Relaxed structures from a DFT study of the reaction SiH2(g) + Cl* → SiH2Cl* (insertion in a surface bond) at a surface Si atom on Cl-covered Si(111)

They can include metastable forms and reference structures, such as a clean host or a free molecule. Learned potentials proposed many of the starting structures, and made any amorphous part.

A slab (Cl9H11Si73), relaxed in r2SCAN+rVV10 with the first 27 atoms held:
93
Lattice="11.5311 0 0 -5.7655 9.9862 0 0 0 30" pbc="T T F"
H 0 0 6
H 3.844 0 6
H 7.687 0 6
H -1.922 3.329 6
H 1.922 3.329 6
H 5.765 3.329 6
H -3.844 6.657 6
H 0 6.657 6
H 3.844 6.657 6
Si 0 0 7.49
Si 3.844 0 7.49
Si 7.687 0 7.49
Si -1.922 3.329 7.49
Si 1.922 3.329 7.49
Si 5.765 3.329 7.49
Si -3.844 6.657 7.49
Si 0 6.657 7.49
Si 3.844 6.657 7.49
Si 0 2.219 8.275
Si 3.844 2.219 8.275
Si 7.687 2.219 8.275
Si -1.922 5.548 8.275
Si 1.922 5.548 8.275
Si 5.766 5.548 8.275
Si -3.844 8.877 8.275
Si 0 8.877 8.275
Si 3.844 8.877 8.275
Si 0.006 2.222 10.622
Si 3.839 2.224 10.627
Si 7.69 2.218 10.621
Si -1.914 5.536 10.623
Si 1.924 5.541 10.627
Si 5.756 5.541 10.631
Si -3.849 8.888 10.623
Si 0.004 8.879 10.621
Si 3.845 8.878 10.621
Si 1.921 1.119 11.429
Si 5.767 1.114 11.403
Si 9.616 1.112 11.403
Si 0.01 4.431 11.429
Si 3.836 4.432 11.444
Si 7.687 4.436 11.403
Si -1.926 7.763 11.369
Si 1.928 7.764 11.402
Si 5.765 7.765 11.402
Si -1.923 7.764 13.705
Si 5.772 1.115 13.755
Si 9.621 1.114 13.756
Si 1.919 1.178 13.787
Si 0.061 4.398 13.787
Si 3.779 4.399 13.809
Si 7.69 4.428 13.756
Si 1.932 7.767 13.755
Si 5.761 7.769 13.755
Si 0.017 0.008 14.534
Si 7.698 0.004 14.529
Si -1.902 3.334 14.535
Si 5.752 3.337 14.542
Si -0.006 6.648 14.475
Si 3.847 6.637 14.54
Si -3.836 6.658 14.499
Si -1.931 9.981 14.474
Si 1.915 3.322 14.811
Si -3.838 6.657 16.845
Si -0.045 6.691 16.812
Si -1.913 9.925 16.81
Si 0.027 0.031 16.89
Si 7.712 0.011 16.884
Si -1.879 3.331 16.892
Si 5.807 3.327 16.903
Si 3.868 6.69 16.901
Si 3.946 2.104 17.627
Si 1.995 3.368 17.576
Si -1.924 5.551 17.641
Si 1.878 5.69 17.628
Si -3.839 8.866 17.64
Si 0.016 8.883 17.616
Si 7.726 2.225 17.667
Si 5.793 5.559 17.658
Si 3.873 8.902 17.666
Si -0.025 2.2 17.798
Cl 7.629 2.227 19.732
Cl -1.911 5.551 19.707
Cl 6.005 5.683 19.712
Cl 3.826 8.814 19.731
Cl -3.831 8.876 19.707
Cl -0.016 8.869 19.684
Cl 4.026 1.74 19.77
Cl -0.392 1.984 19.832
Cl 1.604 5.947 19.767
Si 2.575 3.702 19.973
H 3.835 4.43 20.206
H 1.968 3.355 21.283

A slab (Cl9H11Si73), relaxed in r2SCAN+rVV10 with the first 27 atoms held:
93
Lattice="11.5311 0 0 -5.7655 9.9862 0 0 0 30" pbc="T T F"
H 0 0 6
H 3.844 0 6
H 7.687 0 6
H -1.922 3.329 6
H 1.922 3.329 6
H 5.765 3.329 6
H -3.844 6.657 6
H 0 6.657 6
H 3.844 6.657 6
Si 0 0 7.49
Si 3.844 0 7.49
Si 7.687 0 7.49
Si -1.922 3.329 7.49
Si 1.922 3.329 7.49
Si 5.765 3.329 7.49
Si -3.844 6.657 7.49
Si 0 6.657 7.49
Si 3.844 6.657 7.49
Si 0 2.219 8.275
Si 3.844 2.219 8.275
Si 7.687 2.219 8.275
Si -1.922 5.548 8.275
Si 1.922 5.548 8.275
Si 5.766 5.548 8.275
Si -3.844 8.877 8.275
Si 0 8.877 8.275
Si 3.844 8.877 8.275
Si 0 2.219 10.625
Si 3.844 2.219 10.624
Si 7.687 2.219 10.623
Si -1.92 5.548 10.625
Si 1.922 5.548 10.624
Si 5.765 5.547 10.623
Si -3.843 8.876 10.625
Si 0 8.876 10.624
Si 3.843 8.876 10.624
Si 1.923 1.109 11.41
Si 5.766 1.109 11.409
Si 9.609 1.109 11.408
Si 0.002 4.438 11.412
Si 3.844 4.437 11.41
Si 7.688 4.439 11.405
Si -1.92 7.767 11.412
Si 1.922 7.766 11.41
Si 5.766 7.765 11.408
Si 1.922 1.107 13.763
Si 5.769 1.11 13.762
Si 9.609 1.109 13.76
Si 0.005 4.437 13.765
Si 3.846 4.437 13.762
Si 7.692 4.441 13.755
Si -1.918 7.768 13.766
Si 1.923 7.766 13.763
Si 5.766 7.764 13.76
Si -1.92 3.329 14.542
Si 5.772 3.33 14.542
Si -3.841 6.657 14.546
Si 1.924 9.984 14.55
Si 5.765 9.982 14.544
Si 3.847 0.003 14.551
Si 1.928 3.324 14.553
Si 0.004 6.656 14.554
Si 3.845 6.655 14.55
Si 1.906 3.325 16.912
Si 5.767 3.326 16.898
Si 9.602 3.329 16.895
Si 7.686 6.65 16.901
Si 0 6.653 16.912
Si 3.841 6.652 16.907
Si -1.925 9.969 16.911
Si 1.921 9.982 16.906
Si 5.76 9.981 16.897
Si -0.017 2.212 17.667
Si 3.84 2.212 17.65
Si 7.689 2.214 17.676
Si -1.923 5.544 17.677
Si 1.923 5.542 17.685
Si 5.765 5.546 17.677
Si -3.852 8.868 17.671
Si 0.004 8.872 17.684
Si 3.843 8.871 17.677
Cl 0.021 2.208 19.72
Cl 7.729 2.219 19.735
Cl 4.107 2.341 19.738
Cl -1.917 5.544 19.736
Cl 1.936 5.52 19.746
Cl 5.787 5.572 19.736
Cl -3.826 8.899 19.729
Cl -0.004 8.891 19.743
Cl 3.85 8.873 19.737
Si 2.876 1.653 21.923
H 3.984 0.611 21.998
H 3.81 2.762 22.393

A slab (Cl9H11Si73), relaxed in r2SCAN+rVV10 with the first 27 atoms held:
93
Lattice="11.5311 0 0 -5.7655 9.9862 0 0 0 30" pbc="T T F"
H 0 0 6
H 3.844 0 6
H 7.687 0 6
H -1.922 3.329 6
H 1.922 3.329 6
H 5.765 3.329 6
H -3.844 6.657 6
H 0 6.657 6
H 3.844 6.657 6
Si 0 0 7.49
Si 3.844 0 7.49
Si 7.687 0 7.49
Si -1.922 3.329 7.49
Si 1.922 3.329 7.49
Si 5.765 3.329 7.49
Si -3.844 6.657 7.49
Si 0 6.657 7.49
Si 3.844 6.657 7.49
Si 0 2.219 8.275
Si 3.844 2.219 8.275
Si 7.687 2.219 8.275
Si -1.922 5.548 8.275
Si 1.922 5.548 8.275
Si 5.766 5.548 8.275
Si -3.844 8.877 8.275
Si 0 8.877 8.275
Si 3.844 8.877 8.275
Si 0 2.22 10.623
Si 3.844 2.22 10.624
Si 7.688 2.219 10.624
Si -1.921 5.547 10.624
Si 1.922 5.548 10.624
Si 5.766 5.548 10.624
Si -3.843 8.876 10.624
Si 0.001 8.876 10.625
Si 3.844 8.876 10.624
Si 1.923 1.109 11.407
Si 5.766 1.11 11.409
Si 9.61 1.11 11.408
Si 0.002 4.438 11.412
Si 3.844 4.438 11.411
Si 7.688 4.438 11.41
Si -1.92 7.766 11.41
Si 1.923 7.766 11.411
Si 5.766 7.767 11.409
Si 1.923 1.107 13.758
Si 5.766 1.109 13.761
Si 9.611 1.109 13.759
Si 0.004 4.436 13.765
Si 3.844 4.437 13.765
Si 7.689 4.438 13.762
Si -1.918 7.763 13.763
Si 1.925 7.766 13.765
Si 5.767 7.766 13.762
Si 7.69 0.001 14.544
Si -1.92 3.327 14.547
Si 5.768 3.328 14.549
Si -3.842 6.657 14.548
Si -5.763 9.985 14.545
Si -1.92 9.983 14.543
Si 1.925 3.324 14.552
Si 0.006 6.653 14.554
Si 3.846 6.655 14.552
Si 0.004 0.006 16.901
Si 3.839 0.005 16.896
Si 7.688 0.004 16.897
Si -1.922 3.33 16.902
Si 1.923 3.337 16.91
Si 5.767 3.33 16.905
Si -0.013 6.669 16.914
Si 3.845 6.664 16.91
Si 7.683 6.66 16.903
Si 0 2.223 17.678
Si 3.847 2.219 17.677
Si 7.689 2.22 17.675
Si -1.929 5.546 17.675
Si 5.766 5.548 17.68
Si 1.915 5.562 17.657
Si -3.843 8.879 17.675
Si -0.002 8.888 17.668
Si 3.847 8.885 17.668
Cl -0.01 2.202 19.739
Cl 3.874 2.172 19.737
Cl 7.694 2.211 19.736
Cl -1.902 5.541 19.735
Cl 5.777 5.542 19.741
Cl 0.023 8.842 19.726
Cl -3.838 8.873 19.735
Cl 3.838 8.854 19.728
Cl 2.051 5.277 19.845
H 0.133 6.446 21.743
H 2.091 7.565 21.726
Si 1.598 6.16 21.979
